Relaxed structures from a DFT study of CH3C(O)CHC(CH2)O adsorbed on Rh(111) precovered with 2.5 I per nm²

They can include metastable forms and reference structures, such as a clean host or a free molecule. Learned potentials proposed many of the starting structures, and made any amorphous part.

A slab (I4Rh100), relaxed in rev-vdW-DF2 with the first 50 atoms held:
104
Lattice="13.4753 0 0 -6.7377 11.67 0 0 0 22.5" pbc="T T F"
Rh 0 1.556 6
Rh 2.695 1.556 6
Rh 5.39 1.556 6
Rh 8.085 1.556 6
Rh 10.78 1.556 6
Rh -1.347 3.89 6
Rh 1.348 3.89 6
Rh 4.043 3.89 6
Rh 6.738 3.89 6
Rh 9.433 3.89 6
Rh -2.695 6.224 6
Rh 0 6.224 6
Rh 2.695 6.224 6
Rh 5.39 6.224 6
Rh 8.085 6.224 6
Rh -4.043 8.558 6
Rh -1.347 8.558 6
Rh 1.348 8.558 6
Rh 4.043 8.558 6
Rh 6.738 8.558 6
Rh -5.39 10.892 6
Rh -2.695 10.892 6
Rh 0 10.892 6
Rh 2.695 10.892 6
Rh 5.39 10.892 6
Rh 1.348 0.778 8.2
Rh 4.043 0.778 8.2
Rh 6.738 0.778 8.2
Rh 9.433 0.778 8.2
Rh 12.128 0.778 8.2
Rh 0 3.112 8.2
Rh 2.695 3.112 8.2
Rh 5.39 3.112 8.2
Rh 8.085 3.112 8.2
Rh 10.78 3.112 8.2
Rh -1.347 5.446 8.2
Rh 1.348 5.446 8.2
Rh 4.043 5.446 8.2
Rh 6.738 5.446 8.2
Rh 9.433 5.446 8.2
Rh -2.695 7.78 8.2
Rh 0 7.78 8.2
Rh 2.695 7.78 8.2
Rh 5.39 7.78 8.2
Rh 8.085 7.78 8.2
Rh -4.043 10.114 8.2
Rh -1.347 10.114 8.2
Rh 1.348 10.114 8.2
Rh 4.043 10.114 8.2
Rh 6.738 10.114 8.2
Rh 2.695 0 10.354
Rh 5.39 0.009 10.373
Rh 8.087 0.002 10.354
Rh 10.781 0.009 10.376
Rh 1.35 2.335 10.355
Rh 4.047 2.338 10.363
Rh 6.737 2.339 10.364
Rh 9.434 2.337 10.365
Rh 12.123 2.337 10.363
Rh -0.007 4.663 10.376
Rh 2.704 4.673 10.392
Rh 5.393 4.668 10.366
Rh 8.085 4.668 10.409
Rh 10.778 4.665 10.365
Rh -1.348 7 10.354
Rh 1.352 7 10.362
Rh 4.043 7.002 10.364
Rh 6.739 6.999 10.366
Rh 9.428 7 10.364
Rh -2.703 9.332 10.373
Rh 0.01 9.331 10.37
Rh 2.699 9.333 10.362
Rh 5.39 9.326 10.392
Rh 8.084 9.33 10.363
Rh 6.737 11.668 10.355
Rh 0.022 1.543 12.524
Rh 2.672 1.537 12.526
Rh 8.08 1.521 12.525
Rh 1.343 3.879 12.522
Rh -2.667 6.246 12.525
Rh -0.021 6.223 12.525
Rh 5.383 6.228 12.526
Rh -1.346 8.561 12.523
Rh -5.385 10.921 12.526
Rh -2.696 10.893 12.522
Rh -0.002 10.889 12.523
Rh 2.686 10.91 12.525
Rh 5.398 10.902 12.522
Rh 5.385 1.5 12.566
Rh 10.786 1.505 12.566
Rh -1.301 3.91 12.566
Rh 3.999 3.897 12.564
Rh 6.766 3.901 12.561
Rh 9.409 3.904 12.557
Rh 2.684 6.184 12.562
Rh 8.09 6.194 12.561
Rh -3.997 8.59 12.566
Rh 1.301 8.585 12.565
Rh 4.072 8.588 12.562
Rh 6.71 8.593 12.564
I 5.379 3.1 14.714
I 10.785 3.109 14.711
I 2.68 7.789 14.71
I 8.09 7.796 14.714

A slab (I4Rh100), relaxed in rev-vdW-DF2 with the first 50 atoms held:
104
Lattice="13.4753 0 0 -6.7377 11.67 0 0 0 22.5" pbc="T T F"
Rh 0 1.556 6
Rh 2.695 1.556 6
Rh 5.39 1.556 6
Rh 8.085 1.556 6
Rh 10.78 1.556 6
Rh -1.347 3.89 6
Rh 1.348 3.89 6
Rh 4.043 3.89 6
Rh 6.738 3.89 6
Rh 9.433 3.89 6
Rh -2.695 6.224 6
Rh 0 6.224 6
Rh 2.695 6.224 6
Rh 5.39 6.224 6
Rh 8.085 6.224 6
Rh -4.043 8.558 6
Rh -1.347 8.558 6
Rh 1.348 8.558 6
Rh 4.043 8.558 6
Rh 6.738 8.558 6
Rh -5.39 10.892 6
Rh -2.695 10.892 6
Rh 0 10.892 6
Rh 2.695 10.892 6
Rh 5.39 10.892 6
Rh 1.348 0.778 8.2
Rh 4.043 0.778 8.2
Rh 6.738 0.778 8.2
Rh 9.433 0.778 8.2
Rh 12.128 0.778 8.2
Rh 0 3.112 8.2
Rh 2.695 3.112 8.2
Rh 5.39 3.112 8.2
Rh 8.085 3.112 8.2
Rh 10.78 3.112 8.2
Rh -1.347 5.446 8.2
Rh 1.348 5.446 8.2
Rh 4.043 5.446 8.2
Rh 6.738 5.446 8.2
Rh 9.433 5.446 8.2
Rh -2.695 7.78 8.2
Rh 0 7.78 8.2
Rh 2.695 7.78 8.2
Rh 5.39 7.78 8.2
Rh 8.085 7.78 8.2
Rh -4.043 10.114 8.2
Rh -1.347 10.114 8.2
Rh 1.348 10.114 8.2
Rh 4.043 10.114 8.2
Rh 6.738 10.114 8.2
Rh 0.002 0 10.365
Rh 2.694 0.002 10.364
Rh 5.397 0.003 10.391
Rh -1.339 2.326 10.369
Rh 1.349 2.33 10.365
Rh 4.039 2.329 10.383
Rh 6.736 2.336 10.362
Rh 9.431 2.333 10.354
Rh -2.695 4.667 10.352
Rh 0.006 4.668 10.354
Rh 2.704 4.662 10.374
Rh 5.391 4.665 10.363
Rh 8.076 4.673 10.388
Rh -1.348 7.004 10.352
Rh 1.35 7.012 10.372
Rh 4.047 7.001 10.356
Rh 6.741 7.002 10.365
Rh 9.428 7.003 10.361
Rh -5.39 9.342 10.383
Rh -2.703 9.333 10.374
Rh 0.003 9.339 10.364
Rh 2.693 9.337 10.364
Rh 5.4 9.331 10.376
Rh 1.347 11.667 10.364
Rh 4.037 11.661 10.375
Rh 8.113 1.572 12.526
Rh 10.778 1.568 12.524
Rh -1.351 3.899 12.524
Rh 1.333 3.922 12.527
Rh 9.452 3.885 12.523
Rh -2.667 6.206 12.525
Rh -0.008 6.215 12.524
Rh 2.691 6.225 12.524
Rh 5.364 6.238 12.529
Rh -1.358 8.532 12.526
Rh 4.051 8.542 12.527
Rh -2.678 10.875 12.526
Rh 5.368 10.887 12.526
Rh 5.396 1.517 12.561
Rh -0.05 1.591 12.566
Rh 2.709 1.572 12.555
Rh 4.001 3.922 12.567
Rh 6.782 3.906 12.56
Rh 8.099 6.179 12.559
Rh 1.345 8.503 12.564
Rh -3.995 8.57 12.564
Rh 6.695 8.576 12.567
Rh -5.391 10.871 12.556
Rh -0.031 10.904 12.562
Rh 2.737 10.92 12.564
I 1.32 0.795 14.716
I 5.399 3.128 14.71
I 8.084 7.763 14.707
I 1.353 10.107 14.702

A slab (I4Rh100), relaxed in rev-vdW-DF2 with the first 50 atoms held:
104
Lattice="13.4753 0 0 -6.7377 11.67 0 0 0 22.5" pbc="T T F"
Rh 0 1.556 6
Rh 2.695 1.556 6
Rh 5.39 1.556 6
Rh 8.085 1.556 6
Rh 10.78 1.556 6
Rh -1.347 3.89 6
Rh 1.348 3.89 6
Rh 4.043 3.89 6
Rh 6.738 3.89 6
Rh 9.433 3.89 6
Rh -2.695 6.224 6
Rh 0 6.224 6
Rh 2.695 6.224 6
Rh 5.39 6.224 6
Rh 8.085 6.224 6
Rh -4.043 8.558 6
Rh -1.347 8.558 6
Rh 1.348 8.558 6
Rh 4.043 8.558 6
Rh 6.738 8.558 6
Rh -5.39 10.892 6
Rh -2.695 10.892 6
Rh 0 10.892 6
Rh 2.695 10.892 6
Rh 5.39 10.892 6
Rh 1.348 0.778 8.2
Rh 4.043 0.778 8.2
Rh 6.738 0.778 8.2
Rh 9.433 0.778 8.2
Rh 12.128 0.778 8.2
Rh 0 3.112 8.2
Rh 2.695 3.112 8.2
Rh 5.39 3.112 8.2
Rh 8.085 3.112 8.2
Rh 10.78 3.112 8.2
Rh -1.347 5.446 8.2
Rh 1.348 5.446 8.2
Rh 4.043 5.446 8.2
Rh 6.738 5.446 8.2
Rh 9.433 5.446 8.2
Rh -2.695 7.78 8.2
Rh 0 7.78 8.2
Rh 2.695 7.78 8.2
Rh 5.39 7.78 8.2
Rh 8.085 7.78 8.2
Rh -4.043 10.114 8.2
Rh -1.347 10.114 8.2
Rh 1.348 10.114 8.2
Rh 4.043 10.114 8.2
Rh 6.738 10.114 8.2
Rh 2.697 0 10.362
Rh 5.388 0.002 10.364
Rh 8.089 -0.001 10.364
Rh 10.778 0.003 10.363
Rh 13.474 -0.001 10.354
Rh 1.357 2.328 10.373
Rh 4.047 2.331 10.364
Rh 6.737 2.324 10.391
Rh 9.432 2.331 10.363
Rh 12.119 2.34 10.392
Rh -2.692 4.668 10.364
Rh -0.004 4.667 10.362
Rh 2.696 4.668 10.354
Rh 5.39 4.678 10.373
Rh 8.088 4.665 10.355
Rh -4.032 6.997 10.374
Rh -1.347 7 10.362
Rh 1.339 6.998 10.373
Rh 4.045 7.005 10.363
Rh 6.736 7.004 10.362
Rh -2.696 9.347 10.374
Rh 0.001 9.339 10.354
Rh 2.704 9.34 10.392
Rh 5.39 9.334 10.364
Rh 8.077 9.329 10.375
Rh 0.007 1.55 12.522
Rh 1.369 3.886 12.524
Rh 4.035 3.911 12.525
Rh 6.74 3.899 12.523
Rh 9.41 3.907 12.527
Rh 2.679 6.207 12.525
Rh 8.097 6.211 12.524
Rh -4.042 8.557 12.522
Rh -1.343 8.577 12.526
Rh 1.34 8.556 12.523
Rh -5.409 10.886 12.526
Rh -0.004 10.865 12.525
Rh 5.414 10.905 12.525
Rh 2.653 1.579 12.565
Rh 5.42 1.581 12.56
Rh 8.053 1.582 12.563
Rh 10.819 1.572 12.563
Rh -1.339 3.852 12.56
Rh 0.041 6.249 12.564
Rh 5.391 6.176 12.565
Rh -2.734 6.251 12.566
Rh 4.006 8.569 12.56
Rh 6.782 8.579 12.564
Rh -2.698 10.843 12.564
Rh 2.69 10.85 12.562
I 4.033 0.78 14.707
I 9.428 0.779 14.714
I -1.346 5.454 14.708
I 5.39 7.778 14.707

A slab (I4Rh100), relaxed in rev-vdW-DF2 with the first 50 atoms held:
104
Lattice="13.4753 0 0 -6.7377 11.67 0 0 0 22.5" pbc="T T F"
Rh 0 1.556 6
Rh 2.695 1.556 6
Rh 5.39 1.556 6
Rh 8.085 1.556 6
Rh 10.78 1.556 6
Rh -1.347 3.89 6
Rh 1.348 3.89 6
Rh 4.043 3.89 6
Rh 6.738 3.89 6
Rh 9.433 3.89 6
Rh -2.695 6.224 6
Rh 0 6.224 6
Rh 2.695 6.224 6
Rh 5.39 6.224 6
Rh 8.085 6.224 6
Rh -4.043 8.558 6
Rh -1.347 8.558 6
Rh 1.348 8.558 6
Rh 4.043 8.558 6
Rh 6.738 8.558 6
Rh -5.39 10.892 6
Rh -2.695 10.892 6
Rh 0 10.892 6
Rh 2.695 10.892 6
Rh 5.39 10.892 6
Rh 1.348 0.778 8.2
Rh 4.043 0.778 8.2
Rh 6.738 0.778 8.2
Rh 9.433 0.778 8.2
Rh 12.128 0.778 8.2
Rh 0 3.112 8.2
Rh 2.695 3.112 8.2
Rh 5.39 3.112 8.2
Rh 8.085 3.112 8.2
Rh 10.78 3.112 8.2
Rh -1.347 5.446 8.2
Rh 1.348 5.446 8.2
Rh 4.043 5.446 8.2
Rh 6.738 5.446 8.2
Rh 9.433 5.446 8.2
Rh -2.695 7.78 8.2
Rh 0 7.78 8.2
Rh 2.695 7.78 8.2
Rh 5.39 7.78 8.2
Rh 8.085 7.78 8.2
Rh -4.043 10.114 8.2
Rh -1.347 10.114 8.2
Rh 1.348 10.114 8.2
Rh 4.043 10.114 8.2
Rh 6.738 10.114 8.2
Rh 0.004 0.001 10.366
Rh 2.694 0.001 10.367
Rh 8.081 0.002 10.362
Rh 10.782 0.01 10.375
Rh -1.342 2.331 10.382
Rh 1.349 2.33 10.366
Rh 4.043 2.323 10.388
Rh 6.738 2.331 10.364
Rh 9.427 2.332 10.383
Rh -0.009 4.66 10.373
Rh 2.693 4.664 10.354
Rh 5.394 4.666 10.355
Rh 8.094 4.673 10.389
Rh 10.78 4.664 10.363
Rh -1.35 7.002 10.353
Rh 1.346 7.003 10.351
Rh 4.045 7.002 10.352
Rh 6.744 7.003 10.364
Rh 9.431 7.002 10.363
Rh -5.39 9.342 10.385
Rh -2.706 9.334 10.375
Rh -0.001 9.346 10.372
Rh 2.698 9.34 10.354
Rh 5.402 9.334 10.373
Rh -1.348 11.669 10.366
Rh 1.36 3.931 12.525
Rh 4.039 3.911 12.526
Rh 6.72 3.916 12.527
Rh -2.666 6.242 12.527
Rh 0.012 6.236 12.525
Rh 2.695 6.231 12.525
Rh 5.354 6.214 12.526
Rh -1.334 8.547 12.525
Rh 1.356 8.544 12.523
Rh 4.028 8.545 12.525
Rh -2.688 10.872 12.529
Rh 2.708 10.863 12.526
Rh 5.361 10.87 12.526
Rh 10.779 1.506 12.564
Rh -0.019 1.571 12.554
Rh 2.732 1.591 12.562
Rh 5.358 1.589 12.562
Rh 8.101 1.559 12.555
Rh -1.3 3.928 12.564
Rh 9.397 3.911 12.559
Rh 8.077 6.184 12.56
Rh -3.994 8.571 12.566
Rh 6.684 8.57 12.567
Rh 0.009 10.832 12.566
Rh -5.392 10.869 12.557
I 1.36 0.792 14.718
I 6.714 0.763 14.71
I 10.778 3.136 14.707
I 8.076 7.769 14.707

A slab (C5H6I4O2Rh100), relaxed in rev-vdW-DF2 with the first 50 atoms held:
117
Lattice="13.4753 0 0 -6.7377 11.67 0 0 0 25" pbc="T T F"
Rh 0 1.556 6
Rh 2.695 1.556 6
Rh 5.39 1.556 6
Rh 8.085 1.556 6
Rh 10.78 1.556 6
Rh -1.347 3.89 6
Rh 1.348 3.89 6
Rh 4.043 3.89 6
Rh 6.738 3.89 6
Rh 9.433 3.89 6
Rh -2.695 6.224 6
Rh 0 6.224 6
Rh 2.695 6.224 6
Rh 5.39 6.224 6
Rh 8.085 6.224 6
Rh -4.043 8.558 6
Rh -1.347 8.558 6
Rh 1.348 8.558 6
Rh 4.043 8.558 6
Rh 6.738 8.558 6
Rh -5.39 10.892 6
Rh -2.695 10.892 6
Rh 0 10.892 6
Rh 2.695 10.892 6
Rh 5.39 10.892 6
Rh 1.348 0.778 8.2
Rh 4.043 0.778 8.2
Rh 6.738 0.778 8.2
Rh 9.433 0.778 8.2
Rh 12.128 0.778 8.2
Rh 0 3.112 8.2
Rh 2.695 3.112 8.2
Rh 5.39 3.112 8.2
Rh 8.085 3.112 8.2
Rh 10.78 3.112 8.2
Rh -1.347 5.446 8.2
Rh 1.348 5.446 8.2
Rh 4.043 5.446 8.2
Rh 6.738 5.446 8.2
Rh 9.433 5.446 8.2
Rh -2.695 7.78 8.2
Rh 0 7.78 8.2
Rh 2.695 7.78 8.2
Rh 5.39 7.78 8.2
Rh 8.085 7.78 8.2
Rh -4.043 10.114 8.2
Rh -1.347 10.114 8.2
Rh 1.348 10.114 8.2
Rh 4.043 10.114 8.2
Rh 6.738 10.114 8.2
Rh 6.739 11.663 10.346
Rh 8.088 -0.001 10.359
Rh 10.779 0.001 10.359
Rh 1.358 2.331 10.37
Rh 4.047 2.333 10.36
Rh 6.739 2.328 10.385
Rh 9.431 2.334 10.36
Rh 12.118 2.339 10.388
Rh -2.696 4.673 10.359
Rh -0.004 4.668 10.359
Rh 2.697 4.682 10.37
Rh 5.391 4.68 10.365
Rh 8.088 4.676 10.367
Rh -4.043 7.006 10.403
Rh -1.353 7.001 10.36
Rh 1.341 7.001 10.377
Rh 4.054 7 10.381
Rh 6.744 7.001 10.392
Rh -2.705 9.338 10.395
Rh 0.006 9.331 10.369
Rh 2.7 9.341 10.383
Rh 5.395 9.321 10.39
Rh 8.091 9.324 10.376
Rh -4.04 11.667 10.356
Rh -1.349 11.667 10.36
Rh 0.004 1.552 12.517
Rh 1.363 3.876 12.519
Rh 4.036 3.901 12.515
Rh 6.739 3.872 12.504
Rh 9.423 3.892 12.516
Rh -2.716 6.233 12.545
Rh 0.016 6.231 12.548
Rh -1.344 8.578 12.519
Rh 4.067 8.586 12.55
Rh -5.412 10.919 12.51
Rh -0.008 10.879 12.521
Rh 5.408 10.906 12.515
Rh 2.653 1.581 12.564
Rh 5.418 1.58 12.558
Rh 8.051 1.576 12.558
Rh 10.819 1.573 12.561
Rh -1.341 3.846 12.558
Rh 2.692 6.175 12.555
Rh 5.397 6.211 12.597
Rh 8.078 6.188 12.611
Rh -4.037 8.572 12.591
Rh 1.305 8.583 12.558
Rh 6.72 8.601 12.619
Rh -2.696 10.861 12.55
Rh 2.694 10.878 12.551
O -4.327 8.532 14.634
I 4.032 0.774 14.71
I 9.43 0.798 14.727
I -1.344 5.431 14.726
O 5.632 5.982 14.706
I 2.65 7.782 14.709
C 7.97 7.945 14.67
C 6.775 8.743 14.748
C 7.988 6.472 14.75
C 6.829 5.65 15.018
H 6.947 9.781 15.053
H 8.932 6.096 15.159
H 5.877 8.274 15.154
H 6.318 3.603 15.455
H 8.042 4.012 15.773
C 7.009 4.381 15.81
H 6.754 4.603 16.863

A slab (C5H6I4O2Rh100), relaxed in rev-vdW-DF2 with the first 50 atoms held:
117
Lattice="13.4753 0 0 -6.7377 11.67 0 0 0 25" pbc="T T F"
Rh 0 1.556 6
Rh 2.695 1.556 6
Rh 5.39 1.556 6
Rh 8.085 1.556 6
Rh 10.78 1.556 6
Rh -1.347 3.89 6
Rh 1.348 3.89 6
Rh 4.043 3.89 6
Rh 6.738 3.89 6
Rh 9.433 3.89 6
Rh -2.695 6.224 6
Rh 0 6.224 6
Rh 2.695 6.224 6
Rh 5.39 6.224 6
Rh 8.085 6.224 6
Rh -4.043 8.558 6
Rh -1.347 8.558 6
Rh 1.348 8.558 6
Rh 4.043 8.558 6
Rh 6.738 8.558 6
Rh -5.39 10.892 6
Rh -2.695 10.892 6
Rh 0 10.892 6
Rh 2.695 10.892 6
Rh 5.39 10.892 6
Rh 1.348 0.778 8.2
Rh 4.043 0.778 8.2
Rh 6.738 0.778 8.2
Rh 9.433 0.778 8.2
Rh 12.128 0.778 8.2
Rh 0 3.112 8.2
Rh 2.695 3.112 8.2
Rh 5.39 3.112 8.2
Rh 8.085 3.112 8.2
Rh 10.78 3.112 8.2
Rh -1.347 5.446 8.2
Rh 1.348 5.446 8.2
Rh 4.043 5.446 8.2
Rh 6.738 5.446 8.2
Rh 9.433 5.446 8.2
Rh -2.695 7.78 8.2
Rh 0 7.78 8.2
Rh 2.695 7.78 8.2
Rh 5.39 7.78 8.2
Rh 8.085 7.78 8.2
Rh -4.043 10.114 8.2
Rh -1.347 10.114 8.2
Rh 1.348 10.114 8.2
Rh 4.043 10.114 8.2
Rh 6.738 10.114 8.2
Rh 6.736 2.333 10.348
Rh 0.004 0.002 10.357
Rh 2.688 0.01 10.396
Rh 10.781 -0.001 10.404
Rh -1.345 2.333 10.358
Rh 1.356 2.341 10.381
Rh 4.036 2.337 10.38
Rh 9.438 2.333 10.361
Rh -2.693 4.675 10.379
Rh 0.005 4.66 10.389
Rh 2.694 4.662 10.388
Rh 5.379 4.662 10.368
Rh 8.095 4.665 10.37
Rh -4.038 7.006 10.362
Rh -1.345 7.001 10.362
Rh 1.356 7.001 10.391
Rh 4.033 6.996 10.363
Rh 6.737 7.009 10.368
Rh -5.383 9.338 10.381
Rh -2.696 9.338 10.364
Rh -0.004 9.331 10.38
Rh 2.695 9.336 10.358
Rh 5.394 9.337 10.359
Rh -1.343 11.665 10.369
Rh 1.351 11.667 10.362
Rh -0.003 1.553 12.514
Rh 5.412 1.56 12.512
Rh 8.056 1.574 12.523
Rh -1.323 3.908 12.548
Rh 6.741 3.883 12.518
Rh 0.003 6.224 12.515
Rh 5.413 6.226 12.506
Rh 8.06 6.207 12.521
Rh 1.351 8.52 12.55
Rh 4.044 8.537 12.513
Rh -2.688 10.92 12.52
Rh 2.709 1.539 12.628
Rh 10.775 1.522 12.556
Rh 1.324 3.891 12.57
Rh 4.084 3.902 12.611
Rh 9.383 3.908 12.568
Rh -2.701 6.202 12.552
Rh 2.7 6.225 12.593
Rh 6.734 8.504 12.562
Rh -4.066 8.569 12.551
Rh -1.33 8.574 12.552
Rh -5.357 10.912 12.561
Rh -0.035 10.924 12.567
Rh 2.722 10.908 12.554
Rh 5.361 10.903 12.554
O 1.476 3.774 14.63
C 2.701 1.73 14.742
I 10.783 3.108 14.716
C 2.637 3.182 14.676
O 3.024 6.21 14.687
I -2.7 7.785 14.729
I 1.356 10.109 14.716
I 6.7 10.097 14.726
C 3.885 3.961 14.757
H 1.783 1.267 15.12
H 3.623 1.3 15.149
C 3.86 5.371 15.131
H 4.722 3.406 15.196
H 5.873 5.504 15.858
C 4.865 5.847 16.143
H 4.852 6.941 16.211
H 4.637 5.408 17.129

A slab (C5H6I4O2Rh100), relaxed in rev-vdW-DF2 with the first 50 atoms held:
117
Lattice="13.4753 0 0 -6.7377 11.67 0 0 0 25" pbc="T T F"
Rh 0 1.556 6
Rh 2.695 1.556 6
Rh 5.39 1.556 6
Rh 8.085 1.556 6
Rh 10.78 1.556 6
Rh -1.347 3.89 6
Rh 1.348 3.89 6
Rh 4.043 3.89 6
Rh 6.738 3.89 6
Rh 9.433 3.89 6
Rh -2.695 6.224 6
Rh 0 6.224 6
Rh 2.695 6.224 6
Rh 5.39 6.224 6
Rh 8.085 6.224 6
Rh -4.043 8.558 6
Rh -1.347 8.558 6
Rh 1.348 8.558 6
Rh 4.043 8.558 6
Rh 6.738 8.558 6
Rh -5.39 10.892 6
Rh -2.695 10.892 6
Rh 0 10.892 6
Rh 2.695 10.892 6
Rh 5.39 10.892 6
Rh 1.348 0.778 8.2
Rh 4.043 0.778 8.2
Rh 6.738 0.778 8.2
Rh 9.433 0.778 8.2
Rh 12.128 0.778 8.2
Rh 0 3.112 8.2
Rh 2.695 3.112 8.2
Rh 5.39 3.112 8.2
Rh 8.085 3.112 8.2
Rh 10.78 3.112 8.2
Rh -1.347 5.446 8.2
Rh 1.348 5.446 8.2
Rh 4.043 5.446 8.2
Rh 6.738 5.446 8.2
Rh 9.433 5.446 8.2
Rh -2.695 7.78 8.2
Rh 0 7.78 8.2
Rh 2.695 7.78 8.2
Rh 5.39 7.78 8.2
Rh 8.085 7.78 8.2
Rh -4.043 10.114 8.2
Rh -1.347 10.114 8.2
Rh 1.348 10.114 8.2
Rh 4.043 10.114 8.2
Rh 6.738 10.114 8.2
Rh -1.349 7.002 10.35
Rh 0.001 0.006 10.367
Rh 10.778 -0.001 10.361
Rh 1.355 2.333 10.379
Rh 4.046 2.334 10.359
Rh 6.738 2.328 10.382
Rh 9.431 2.332 10.359
Rh 12.122 2.33 10.381
Rh -2.687 4.665 10.366
Rh 0.001 4.665 10.36
Rh 2.687 4.675 10.387
Rh 5.389 4.68 10.364
Rh 8.088 4.677 10.365
Rh 1.352 7.004 10.358
Rh 4.053 6.998 10.382
Rh 6.744 7.002 10.392
Rh 9.426 7.01 10.386
Rh -5.386 9.327 10.375
Rh -2.706 9.338 10.392
Rh 0.009 9.333 10.369
Rh 2.701 9.341 10.384
Rh 5.396 9.323 10.391
Rh -4.04 11.667 10.356
Rh -1.349 11.666 10.36
Rh 1.35 11.669 10.361
Rh 4.047 3.904 12.515
Rh 6.743 3.876 12.503
Rh 9.438 3.912 12.513
Rh -2.681 6.22 12.514
Rh -0.029 6.239 12.523
Rh -1.348 8.549 12.517
Rh -5.404 10.905 12.51
Rh -2.691 10.854 12.549
Rh -0.01 10.874 12.52
Rh 5.4 10.897 12.516
Rh -0.001 1.516 12.56
Rh 2.68 1.568 12.551
Rh 5.423 1.58 12.557
Rh 8.051 1.582 12.556
Rh 10.793 1.571 12.554
Rh -1.389 3.922 12.562
Rh 1.381 3.912 12.557
Rh 2.691 6.185 12.554
Rh 5.404 6.213 12.598
Rh 8.085 6.191 12.608
Rh -4.031 8.562 12.59
Rh 1.296 8.577 12.56
Rh 4.065 8.582 12.553
Rh 6.721 8.594 12.619
Rh 2.69 10.873 12.552
O -4.32 8.534 14.634
I 4.052 0.761 14.716
I 9.41 0.791 14.731
I -0.011 3.136 14.716
O 5.65 5.973 14.71
C 8.005 6.469 14.749
I 2.633 7.772 14.711
C 7.981 7.942 14.672
C 6.781 8.735 14.747
C 6.847 5.646 15.023
H 6.95 9.774 15.053
H 8.953 6.096 15.152
H 5.885 8.264 15.155
H 6.34 3.599 15.465
H 8.065 4.013 15.779
C 7.031 4.379 15.818
H 6.779 4.603 16.87

A slab (C5H6I4O2Rh100), relaxed in rev-vdW-DF2 with the first 50 atoms held:
117
Lattice="13.4753 0 0 -6.7377 11.67 0 0 0 25" pbc="T T F"
Rh 0 1.556 6
Rh 2.695 1.556 6
Rh 5.39 1.556 6
Rh 8.085 1.556 6
Rh 10.78 1.556 6
Rh -1.347 3.89 6
Rh 1.348 3.89 6
Rh 4.043 3.89 6
Rh 6.738 3.89 6
Rh 9.433 3.89 6
Rh -2.695 6.224 6
Rh 0 6.224 6
Rh 2.695 6.224 6
Rh 5.39 6.224 6
Rh 8.085 6.224 6
Rh -4.043 8.558 6
Rh -1.347 8.558 6
Rh 1.348 8.558 6
Rh 4.043 8.558 6
Rh 6.738 8.558 6
Rh -5.39 10.892 6
Rh -2.695 10.892 6
Rh 0 10.892 6
Rh 2.695 10.892 6
Rh 5.39 10.892 6
Rh 1.348 0.778 8.2
Rh 4.043 0.778 8.2
Rh 6.738 0.778 8.2
Rh 9.433 0.778 8.2
Rh 12.128 0.778 8.2
Rh 0 3.112 8.2
Rh 2.695 3.112 8.2
Rh 5.39 3.112 8.2
Rh 8.085 3.112 8.2
Rh 10.78 3.112 8.2
Rh -1.347 5.446 8.2
Rh 1.348 5.446 8.2
Rh 4.043 5.446 8.2
Rh 6.738 5.446 8.2
Rh 9.433 5.446 8.2
Rh -2.695 7.78 8.2
Rh 0 7.78 8.2
Rh 2.695 7.78 8.2
Rh 5.39 7.78 8.2
Rh 8.085 7.78 8.2
Rh -4.043 10.114 8.2
Rh -1.347 10.114 8.2
Rh 1.348 10.114 8.2
Rh 4.043 10.114 8.2
Rh 6.738 10.114 8.2
Rh -1.351 7 10.343
Rh -0.002 0.011 10.379
Rh 2.69 0.002 10.372
Rh 5.391 -0.001 10.357
Rh 8.097 -0.001 10.361
Rh 10.78 0.009 10.383
Rh -1.346 2.338 10.393
Rh 1.341 2.332 10.405
Rh 4.041 2.332 10.359
Rh 6.736 2.338 10.385
Rh 9.443 2.332 10.361
Rh -2.686 4.661 10.363
Rh -0.004 4.66 10.373
Rh 2.68 4.66 10.379
Rh 5.39 4.667 10.36
Rh 8.086 4.669 10.356
Rh 1.346 7.003 10.359
Rh 4.054 7 10.381
Rh 6.736 7.003 10.373
Rh 9.423 7.002 10.387
Rh -5.391 9.335 10.357
Rh -2.703 9.343 10.387
Rh 0.005 9.33 10.363
Rh 2.701 9.335 10.362
Rh 5.39 9.331 10.371
Rh 2.683 1.577 12.547
Rh 5.441 1.57 12.55
Rh 8.094 1.554 12.514
Rh 4.032 3.904 12.519
Rh 9.448 3.892 12.506
Rh -2.684 6.228 12.518
Rh 2.687 6.21 12.507
Rh -0.012 6.252 12.508
Rh -1.342 8.546 12.522
Rh 0.004 10.883 12.511
Rh 5.384 10.892 12.494
Rh 0.018 1.539 12.567
Rh 10.755 1.561 12.631
Rh 6.75 3.846 12.552
Rh -1.358 3.927 12.617
Rh 1.361 3.908 12.597
Rh 5.352 6.233 12.563
Rh 8.126 6.215 12.554
Rh -4.014 8.539 12.581
Rh 1.314 8.54 12.576
Rh 4.052 8.544 12.569
Rh 6.72 8.556 12.561
Rh -5.396 10.896 12.55
Rh -2.664 10.859 12.551
Rh 2.683 10.916 12.575
O -0.174 1.603 14.628
I 4.086 0.833 14.713
C 10.921 1.64 14.75
C -1.267 2.312 14.685
O 1.161 4.168 14.69
I 6.718 5.38 14.722
I 2.683 9.314 14.743
I 8.058 9.357 14.743
C -1.216 3.782 14.765
H 10.978 0.611 15.119
C 0.018 4.463 15.143
H 10.086 2.22 15.159
H -2.115 4.228 15.205
H -0.894 6.239 15.928
C -0.07 5.553 16.175
H 0.874 6.108 16.226
H -0.294 5.113 17.161
